Relaxed structures from a DFT study of these cases:
- bulk tetragonal (P4mm) PbTiO3; stress-free
- bulk fcc Al; stress-free
- a shorted capacitor of tetragonal (P4mm) PbTiO3 (001) between Al(001) electrodes; 17 cation planes thick, ending in PbO, fcc Al strained to fit the film, abrupt single-domain model

They can include metastable forms, forms that only their symmetry keeps from distorting, and reference structures, such as a clean host or a free molecule. Many lattices were held, and may come from another functional. Learned potentials proposed many of the starting structures, and made any amorphous part.

A periodic stack of film and electrode (10 Al, 25 O, 9 Pb and 8 Ti atoms), relaxed in r2SCAN+rVV10 with its third lattice vector free:
52
Lattice="3.8785 0 0 0 3.8785 0 0 0 47.295" pbc="T T T"
O 1.939 0 1.489
O 0 1.939 1.489
Ti 1.939 1.939 1.813
O 1.939 1.939 3.585
Pb 0 0 4.032
O 1.939 0 5.646
O 0 1.939 5.646
Ti 1.939 1.939 5.976
O 1.939 1.939 7.75
Pb 0 0 8.199
O 1.939 0 9.812
O 0 1.939 9.812
Ti 1.939 1.939 10.139
O 1.939 1.939 11.915
Pb 0 0 12.364
O 1.939 0 13.978
O 0 1.939 13.978
Ti 1.939 1.939 14.306
O 1.939 1.939 16.082
Pb 0 0 16.53
O 1.939 0 18.143
O 0 1.939 18.143
Ti 1.939 1.939 18.47
O 1.939 1.939 20.245
Pb 0 0 20.694
O 1.939 0 22.307
O 0 1.939 22.307
Ti 1.939 1.939 22.635
O 1.939 1.939 24.411
Pb 0 0 24.858
O 1.939 0 26.47
O 0 1.939 26.47
Ti 1.939 1.939 26.796
O 1.939 1.939 28.571
Pb 0 0 29.024
O 1.939 0 30.637
O 0 1.939 30.637
Ti 1.939 1.939 30.966
O 1.939 1.939 32.756
Pb 0 0 33.237
Al 1.939 1.939 35.982
Al 0 0 36.138
Al 1.939 0 38.116
Al 0 1.939 38.116
Al 0 0 40.131
Al 1.939 1.939 40.163
Al 1.939 0 42.232
Al 0 1.939 42.232
Al 0 0 44.076
Al 1.939 1.939 44.818
O 1.939 1.939 46.559
Pb 0 0 47.178
